Relaxed structures from a DFT study of Ru(CH3C(CH2)C(CH2)CH2) adsorbed on Al-terminated RuAl(100)

They can include metastable forms and reference structures, such as a clean host or a free molecule. Learned potentials proposed many of the starting structures, and made any amorphous part.

A slab (Al48C6H9Ru37), relaxed in rev-vdW-DF2 with the first 48 atoms held:
100
Lattice="10.7907 0 0 -4.1503 9.9606 0 0 0 27.5" pbc="T T F"
Al 0 0 6
Al 4.15 0.83 6
Al 8.3 1.66 6
Al 1.66 2.49 6
Al 5.81 3.32 6
Al -0.83 4.15 6
Al 3.32 4.98 6
Al 7.471 5.81 6
Al 0.83 6.64 6
Al 4.98 7.471 6
Al -1.66 8.3 6
Al 2.49 9.131 6
Ru 2.075 0.415 7.496
Ru 6.225 1.245 7.496
Ru -0.415 2.075 7.496
Ru 3.735 2.905 7.496
Ru 7.886 3.735 7.496
Ru 1.245 4.565 7.496
Ru 5.395 5.395 7.496
Ru -1.245 6.225 7.496
Ru 2.905 7.056 7.496
Ru 7.055 7.886 7.496
Ru 0.415 8.716 7.496
Ru 4.565 9.546 7.496
Al 0 0 8.993
Al 4.15 0.83 8.993
Al 8.3 1.66 8.993
Al 1.66 2.49 8.993
Al 5.81 3.32 8.993
Al -0.83 4.15 8.993
Al 3.32 4.98 8.993
Al 7.471 5.81 8.993
Al 0.83 6.64 8.993
Al 4.98 7.471 8.993
Al -1.66 8.3 8.993
Al 2.49 9.131 8.993
Ru 2.075 0.415 10.489
Ru 6.225 1.245 10.489
Ru -0.415 2.075 10.489
Ru 3.735 2.905 10.489
Ru 7.886 3.735 10.489
Ru 1.245 4.565 10.489
Ru 5.395 5.395 10.489
Ru -1.245 6.225 10.489
Ru 2.905 7.056 10.489
Ru 7.055 7.886 10.489
Ru 0.415 8.716 10.489
Ru 4.565 9.546 10.489
Al 4.168 0.839 11.977
Al 8.292 1.66 11.98
Al 1.664 2.488 11.983
Al 5.796 3.313 11.977
Al -0.837 4.155 11.979
Al 3.319 4.975 11.972
Al 7.474 5.818 11.974
Al 0.828 6.638 11.973
Al 4.983 7.475 11.97
Al -1.66 8.29 11.973
Al 2.487 9.138 11.973
Al -4.149 9.958 11.978
Ru -0.427 2.078 13.441
Ru 2.082 0.414 13.493
Ru 7.878 3.731 13.506
Ru 1.237 4.553 13.506
Ru 5.39 5.406 13.519
Ru 2.904 7.056 13.532
Ru 7.057 7.904 13.546
Ru 0.417 8.714 13.529
Ru 4.568 9.556 13.508
Ru 6.257 1.256 13.573
Ru 3.709 2.899 13.569
Ru -1.24 6.205 13.554
Al 4.158 0.826 14.796
Al 5.81 3.335 14.793
Al 3.313 4.981 14.791
Al 7.467 5.8 14.791
Al 0.83 6.627 14.792
Al 4.984 7.496 14.793
Al -1.662 8.305 14.794
Al 2.504 9.135 14.794
Al -0.001 0.047 14.902
Al 1.638 2.471 14.937
Al -0.84 4.128 14.916
Al 8.351 1.665 14.957
Ru -0.353 2.161 16.35
H 7.469 2.33 17.322
C 8.362 1.695 17.415
H 8.121 0.648 17.616
H 8.805 4.288 17.592
C -1.104 3.694 17.85
H 1.994 1.383 18.066
C 1.126 2.049 18.055
C 9.47 2.308 18.149
H 1.359 3.087 18.294
H -0.308 4.25 18.348
C -0.135 1.459 18.365
H -3.524 9.41 18.399
H 5.488 9.488 18.403
C 10.55 0.015 18.77
H 6.397 9.896 19.872

A slab (Al48C6H9Ru37), relaxed in rev-vdW-DF2 with the first 48 atoms held:
100
Lattice="10.7907 0 0 -4.1503 9.9606 0 0 0 27.5" pbc="T T F"
Al 0 0 6
Al 4.15 0.83 6
Al 8.3 1.66 6
Al 1.66 2.49 6
Al 5.81 3.32 6
Al -0.83 4.15 6
Al 3.32 4.98 6
Al 7.471 5.81 6
Al 0.83 6.64 6
Al 4.98 7.471 6
Al -1.66 8.3 6
Al 2.49 9.131 6
Ru 2.075 0.415 7.496
Ru 6.225 1.245 7.496
Ru -0.415 2.075 7.496
Ru 3.735 2.905 7.496
Ru 7.886 3.735 7.496
Ru 1.245 4.565 7.496
Ru 5.395 5.395 7.496
Ru -1.245 6.225 7.496
Ru 2.905 7.056 7.496
Ru 7.055 7.886 7.496
Ru 0.415 8.716 7.496
Ru 4.565 9.546 7.496
Al 0 0 8.993
Al 4.15 0.83 8.993
Al 8.3 1.66 8.993
Al 1.66 2.49 8.993
Al 5.81 3.32 8.993
Al -0.83 4.15 8.993
Al 3.32 4.98 8.993
Al 7.471 5.81 8.993
Al 0.83 6.64 8.993
Al 4.98 7.471 8.993
Al -1.66 8.3 8.993
Al 2.49 9.131 8.993
Ru 2.075 0.415 10.489
Ru 6.225 1.245 10.489
Ru -0.415 2.075 10.489
Ru 3.735 2.905 10.489
Ru 7.886 3.735 10.489
Ru 1.245 4.565 10.489
Ru 5.395 5.395 10.489
Ru -1.245 6.225 10.489
Ru 2.905 7.056 10.489
Ru 7.055 7.886 10.489
Ru 0.415 8.716 10.489
Ru 4.565 9.546 10.489
Al 4.145 0.838 11.979
Al 8.299 1.656 11.97
Al 1.661 2.507 11.979
Al 5.802 3.321 11.972
Al -0.824 4.152 11.972
Al 3.318 4.96 11.978
Al 7.471 5.814 11.972
Al 0.834 6.635 11.981
Al 4.99 7.474 11.973
Al -1.669 8.304 11.979
Al 2.495 9.13 11.977
Al 6.635 9.955 11.975
Ru 0.411 8.723 13.431
Ru 2.072 0.421 13.508
Ru 6.217 1.238 13.507
Ru -0.424 2.077 13.524
Ru 7.886 3.734 13.528
Ru 5.397 5.394 13.531
Ru -1.238 6.236 13.504
Ru 2.909 7.052 13.497
Ru 4.548 9.539 13.543
Ru 3.737 2.872 13.573
Ru 1.24 4.596 13.571
Ru 7.075 7.889 13.554
Al 0.004 0.004 14.795
Al 8.28 1.647 14.792
Al 1.648 2.49 14.796
Al 5.815 3.306 14.792
Al -0.835 4.163 14.794
Al 3.326 4.975 14.797
Al 7.486 5.813 14.791
Al 4.976 7.473 14.794
Al 4.162 0.773 14.937
Al 0.837 6.689 14.936
Al -1.643 8.313 14.917
Al 2.447 9.115 14.912
Ru 0.337 8.649 16.364
C 4.063 0.706 17.431
H 4.57 1.679 17.354
H 2.979 0.809 17.547
H -1.719 7.184 17.813
C -1.309 8.197 17.837
H -2.048 8.986 17.992
H 6.654 0.799 18.137
H 0.48 6.244 18.071
C 0.908 7.25 18.075
C 0.643 9.683 18.198
H 1.961 7.299 18.35
C 0.023 8.353 18.364
C 6.137 0.067 18.776
H 2.638 9.153 18.899
H 6.01 0.527 19.773

A slab (Al48C6H9Ru37), relaxed in rev-vdW-DF2 with the first 48 atoms held:
100
Lattice="10.7907 0 0 -4.1503 9.9606 0 0 0 27.5" pbc="T T F"
Al 0 0 6
Al 4.15 0.83 6
Al 8.3 1.66 6
Al 1.66 2.49 6
Al 5.81 3.32 6
Al -0.83 4.15 6
Al 3.32 4.98 6
Al 7.471 5.81 6
Al 0.83 6.64 6
Al 4.98 7.471 6
Al -1.66 8.3 6
Al 2.49 9.131 6
Ru 2.075 0.415 7.496
Ru 6.225 1.245 7.496
Ru -0.415 2.075 7.496
Ru 3.735 2.905 7.496
Ru 7.886 3.735 7.496
Ru 1.245 4.565 7.496
Ru 5.395 5.395 7.496
Ru -1.245 6.225 7.496
Ru 2.905 7.056 7.496
Ru 7.055 7.886 7.496
Ru 0.415 8.716 7.496
Ru 4.565 9.546 7.496
Al 0 0 8.993
Al 4.15 0.83 8.993
Al 8.3 1.66 8.993
Al 1.66 2.49 8.993
Al 5.81 3.32 8.993
Al -0.83 4.15 8.993
Al 3.32 4.98 8.993
Al 7.471 5.81 8.993
Al 0.83 6.64 8.993
Al 4.98 7.471 8.993
Al -1.66 8.3 8.993
Al 2.49 9.131 8.993
Ru 2.075 0.415 10.489
Ru 6.225 1.245 10.489
Ru -0.415 2.075 10.489
Ru 3.735 2.905 10.489
Ru 7.886 3.735 10.489
Ru 1.245 4.565 10.489
Ru 5.395 5.395 10.489
Ru -1.245 6.225 10.489
Ru 2.905 7.056 10.489
Ru 7.055 7.886 10.489
Ru 0.415 8.716 10.489
Ru 4.565 9.546 10.489
Al 10.785 0.009 11.979
Al 4.149 0.825 11.969
Al 8.301 1.677 11.979
Al 1.652 2.491 11.972
Al 5.816 3.322 11.972
Al -0.832 4.131 11.979
Al 3.321 4.984 11.972
Al 7.475 5.805 11.982
Al 0.84 6.644 11.974
Al 4.971 7.474 11.979
Al -1.655 8.3 11.978
Al 2.483 9.125 11.975
Ru 7.05 7.893 13.428
Ru 2.067 0.408 13.505
Ru 6.215 1.247 13.524
Ru 3.735 2.904 13.526
Ru 1.246 4.564 13.531
Ru 5.402 5.407 13.503
Ru -1.242 6.223 13.499
Ru 0.396 8.708 13.544
Ru 4.562 9.551 13.509
Ru -0.413 2.042 13.572
Ru 7.88 3.766 13.571
Ru 2.926 7.059 13.555
Al 4.128 0.817 14.793
Al 8.289 1.659 14.796
Al 1.664 2.475 14.791
Al 5.805 3.334 14.794
Al -0.825 4.144 14.797
Al 3.336 4.982 14.79
Al 0.828 6.644 14.794
Al 2.493 9.135 14.795
Al 7.475 5.858 14.937
Al 4.999 7.485 14.922
Al -1.708 8.286 14.92
Al 6.653 9.904 14.935
Ru 6.972 7.814 16.366
H 0.466 0.832 17.371
C 6.559 9.841 17.421
H 9.625 0.026 17.495
H 4.776 6.419 17.713
C 5.225 7.416 17.744
H 4.509 8.232 17.873
H 6.929 5.398 18.056
C 7.393 6.386 18.094
C -3.578 8.827 18.219
C 6.536 7.521 18.34
H -1.681 9.839 18.272
H -2.362 6.394 18.43
C -2.257 9.12 18.873
H -1.644 8.222 19.02
H -2.424 9.573 19.867

A slab (Al48C6H9Ru37), relaxed in rev-vdW-DF2 with the first 48 atoms held:
100
Lattice="10.7907 0 0 -4.1503 9.9606 0 0 0 27.5" pbc="T T F"
Al 0 0 6
Al 4.15 0.83 6
Al 8.3 1.66 6
Al 1.66 2.49 6
Al 5.81 3.32 6
Al -0.83 4.15 6
Al 3.32 4.98 6
Al 7.471 5.81 6
Al 0.83 6.64 6
Al 4.98 7.471 6
Al -1.66 8.3 6
Al 2.49 9.131 6
Ru 2.075 0.415 7.496
Ru 6.225 1.245 7.496
Ru -0.415 2.075 7.496
Ru 3.735 2.905 7.496
Ru 7.886 3.735 7.496
Ru 1.245 4.565 7.496
Ru 5.395 5.395 7.496
Ru -1.245 6.225 7.496
Ru 2.905 7.056 7.496
Ru 7.055 7.886 7.496
Ru 0.415 8.716 7.496
Ru 4.565 9.546 7.496
Al 0 0 8.993
Al 4.15 0.83 8.993
Al 8.3 1.66 8.993
Al 1.66 2.49 8.993
Al 5.81 3.32 8.993
Al -0.83 4.15 8.993
Al 3.32 4.98 8.993
Al 7.471 5.81 8.993
Al 0.83 6.64 8.993
Al 4.98 7.471 8.993
Al -1.66 8.3 8.993
Al 2.49 9.131 8.993
Ru 2.075 0.415 10.489
Ru 6.225 1.245 10.489
Ru -0.415 2.075 10.489
Ru 3.735 2.905 10.489
Ru 7.886 3.735 10.489
Ru 1.245 4.565 10.489
Ru 5.395 5.395 10.489
Ru -1.245 6.225 10.489
Ru 2.905 7.056 10.489
Ru 7.055 7.886 10.489
Ru 0.415 8.716 10.489
Ru 4.565 9.546 10.489
Al 0 -0.001 11.979
Al 4.168 0.839 11.976
Al 8.294 1.66 11.981
Al 1.661 2.488 11.984
Al 5.797 3.312 11.976
Al -0.835 4.152 11.98
Al 3.319 4.975 11.971
Al 7.474 5.817 11.974
Al 0.828 6.637 11.973
Al 4.983 7.476 11.97
Al -1.66 8.291 11.972
Al 2.487 9.137 11.972
Ru 2.083 0.414 13.49
Ru -0.429 2.077 13.454
Ru 7.879 3.73 13.505
Ru 1.238 4.552 13.508
Ru 5.391 5.406 13.518
Ru 2.904 7.054 13.531
Ru 7.057 7.902 13.546
Ru 0.417 8.713 13.527
Ru 4.566 9.556 13.509
Ru 6.256 1.255 13.571
Ru 3.709 2.899 13.566
Ru -1.241 6.206 13.551
Al 4.157 0.825 14.795
Al 5.808 3.335 14.79
Al 3.315 4.98 14.791
Al 7.469 5.797 14.792
Al 0.829 6.626 14.791
Al 4.982 7.496 14.792
Al -1.662 8.307 14.794
Al 2.502 9.133 14.792
Al -0.001 0.039 14.893
Al 1.645 2.469 14.945
Al -0.839 4.132 14.912
Al 8.339 1.662 14.969
Ru -0.347 2.145 16.345
H 7.461 2.459 17.311
C 8.296 1.747 17.37
H 7.965 0.719 17.544
H 8.945 4.289 17.706
C -1.021 3.612 17.945
H 1.892 1.072 18.026
C 1.076 1.799 18.061
C 9.446 2.231 18.138
H -3.762 9.186 18.234
H 5.26 9.391 18.183
C -0.23 1.284 18.311
H 1.38 2.796 18.38
H -0.192 4.071 18.485
C 6.189 9.788 18.613
H 6.138 9.637 19.706

A slab (Al48C6H9Ru37), relaxed in rev-vdW-DF2 with the first 48 atoms held:
100
Lattice="10.7907 0 0 -4.1503 9.9606 0 0 0 27.5" pbc="T T F"
Al 0 0 6
Al 4.15 0.83 6
Al 8.3 1.66 6
Al 1.66 2.49 6
Al 5.81 3.32 6
Al -0.83 4.15 6
Al 3.32 4.98 6
Al 7.471 5.81 6
Al 0.83 6.64 6
Al 4.98 7.471 6
Al -1.66 8.3 6
Al 2.49 9.131 6
Ru 2.075 0.415 7.496
Ru 6.225 1.245 7.496
Ru -0.415 2.075 7.496
Ru 3.735 2.905 7.496
Ru 7.886 3.735 7.496
Ru 1.245 4.565 7.496
Ru 5.395 5.395 7.496
Ru -1.245 6.225 7.496
Ru 2.905 7.056 7.496
Ru 7.055 7.886 7.496
Ru 0.415 8.716 7.496
Ru 4.565 9.546 7.496
Al 0 0 8.993
Al 4.15 0.83 8.993
Al 8.3 1.66 8.993
Al 1.66 2.49 8.993
Al 5.81 3.32 8.993
Al -0.83 4.15 8.993
Al 3.32 4.98 8.993
Al 7.471 5.81 8.993
Al 0.83 6.64 8.993
Al 4.98 7.471 8.993
Al -1.66 8.3 8.993
Al 2.49 9.131 8.993
Ru 2.075 0.415 10.489
Ru 6.225 1.245 10.489
Ru -0.415 2.075 10.489
Ru 3.735 2.905 10.489
Ru 7.886 3.735 10.489
Ru 1.245 4.565 10.489
Ru 5.395 5.395 10.489
Ru -1.245 6.225 10.489
Ru 2.905 7.056 10.489
Ru 7.055 7.886 10.489
Ru 0.415 8.716 10.489
Ru 4.565 9.546 10.489
Al 4.154 0.834 11.975
Al 8.3 1.666 11.977
Al 1.666 2.49 11.98
Al 5.803 3.316 11.974
Al -0.835 4.155 11.978
Al 3.318 4.975 11.971
Al 7.472 5.826 11.978
Al 0.822 6.641 11.971
Al 4.988 7.468 11.968
Al -1.662 8.285 11.98
Al 2.488 9.134 11.967
Al -4.145 9.959 11.984
Ru -0.411 2.09 13.446
Ru 2.075 0.415 13.51
Ru 6.246 1.248 13.538
Ru 7.887 3.739 13.51
Ru 1.235 4.562 13.502
Ru 5.387 5.396 13.526
Ru 2.907 7.061 13.524
Ru 0.418 8.714 13.53
Ru 4.571 9.55 13.492
Ru 3.718 2.898 13.558
Ru -1.241 6.19 13.568
Ru 7.051 7.913 13.568
Al 4.155 0.829 14.795
Al 5.821 3.32 14.793
Al 3.294 4.978 14.791
Al 7.461 5.809 14.793
Al 0.837 6.623 14.789
Al 4.976 7.48 14.794
Al -1.651 8.289 14.793
Al 2.507 9.142 14.791
Al -0.009 0.022 14.94
Al 8.34 1.67 14.899
Al 1.638 2.49 14.918
Al -0.831 4.104 14.961
Ru -0.337 2.007 16.35
H -0.151 4.996 17.311
C -0.794 4.109 17.4
H 1.794 3.643 17.581
H 8.951 4.36 17.602
C 1.192 2.767 17.845
C 10.324 0.553 18.068
C -0.194 2.998 18.138
H 5.503 9.651 18.08
H 0.568 0.316 18.32
H 7.724 1.074 18.392
C 9.741 1.821 18.363
H 1.742 1.972 18.351
H 7.816 2.853 18.385
C 8.295 1.939 18.76
H 8.21 1.95 19.861

A slab (Al48C6H9Ru37), relaxed in rev-vdW-DF2 with the first 48 atoms held:
100
Lattice="10.7907 0 0 -4.1503 9.9606 0 0 0 27.5" pbc="T T F"
Al 0 0 6
Al 4.15 0.83 6
Al 8.3 1.66 6
Al 1.66 2.49 6
Al 5.81 3.32 6
Al -0.83 4.15 6
Al 3.32 4.98 6
Al 7.471 5.81 6
Al 0.83 6.64 6
Al 4.98 7.471 6
Al -1.66 8.3 6
Al 2.49 9.131 6
Ru 2.075 0.415 7.496
Ru 6.225 1.245 7.496
Ru -0.415 2.075 7.496
Ru 3.735 2.905 7.496
Ru 7.886 3.735 7.496
Ru 1.245 4.565 7.496
Ru 5.395 5.395 7.496
Ru -1.245 6.225 7.496
Ru 2.905 7.056 7.496
Ru 7.055 7.886 7.496
Ru 0.415 8.716 7.496
Ru 4.565 9.546 7.496
Al 0 0 8.993
Al 4.15 0.83 8.993
Al 8.3 1.66 8.993
Al 1.66 2.49 8.993
Al 5.81 3.32 8.993
Al -0.83 4.15 8.993
Al 3.32 4.98 8.993
Al 7.471 5.81 8.993
Al 0.83 6.64 8.993
Al 4.98 7.471 8.993
Al -1.66 8.3 8.993
Al 2.49 9.131 8.993
Ru 2.075 0.415 10.489
Ru 6.225 1.245 10.489
Ru -0.415 2.075 10.489
Ru 3.735 2.905 10.489
Ru 7.886 3.735 10.489
Ru 1.245 4.565 10.489
Ru 5.395 5.395 10.489
Ru -1.245 6.225 10.489
Ru 2.905 7.056 10.489
Ru 7.055 7.886 10.489
Ru 0.415 8.716 10.489
Ru 4.565 9.546 10.489
Al 4.134 0.826 11.964
Al 8.327 1.652 11.963
Al 1.654 2.486 11.973
Al 5.799 3.337 11.962
Al -0.804 4.162 11.984
Al 3.31 5.004 11.984
Al 7.464 5.841 11.985
Al 0.818 6.628 11.989
Al 4.98 7.469 11.991
Al -1.673 8.283 11.988
Al 2.497 9.11 11.971
Al -4.141 9.951 11.994
Ru 6.229 1.238 13.372
Ru 7.898 3.763 13.429
Ru -0.412 2.089 13.528
Ru 3.734 2.903 13.485
Ru 5.405 5.371 13.55
Ru 0.409 8.726 13.496
Ru 4.545 9.556 13.541
Ru 2.121 0.413 13.559
Ru 1.229 4.558 13.563
Ru -1.28 6.18 13.591
Ru 2.888 7.095 13.568
Ru 7.055 7.858 13.574
Al 0.011 0.01 14.779
Al 8.301 1.734 14.811
Al 1.67 2.482 14.801
Al 5.837 3.259 14.833
Al 3.322 4.984 14.785
Al 0.807 6.651 14.793
Al 4.976 7.459 14.804
Al -1.649 8.282 14.804
Al 4.277 0.884 14.921
Al 2.438 9.222 14.933
Al -0.855 4.108 15.018
Al 7.436 5.729 15.033
Ru 6.464 1.464 16.32
C 7.467 5.266 17.105
C -1.174 4.083 17.151
C 8.195 4.038 17.378
H -0.725 5.061 17.373
H 6.435 5.298 17.471
H 8.024 6.147 17.461
H -0.574 3.264 17.557
C 7.538 2.802 17.808
H 9.256 1.427 17.9
H 5.482 3.596 17.899
C 6.115 2.712 18.005
C 8.403 1.757 18.509
H 7.814 0.86 18.754
H 5.747 2.017 18.774
H 8.805 2.155 19.46
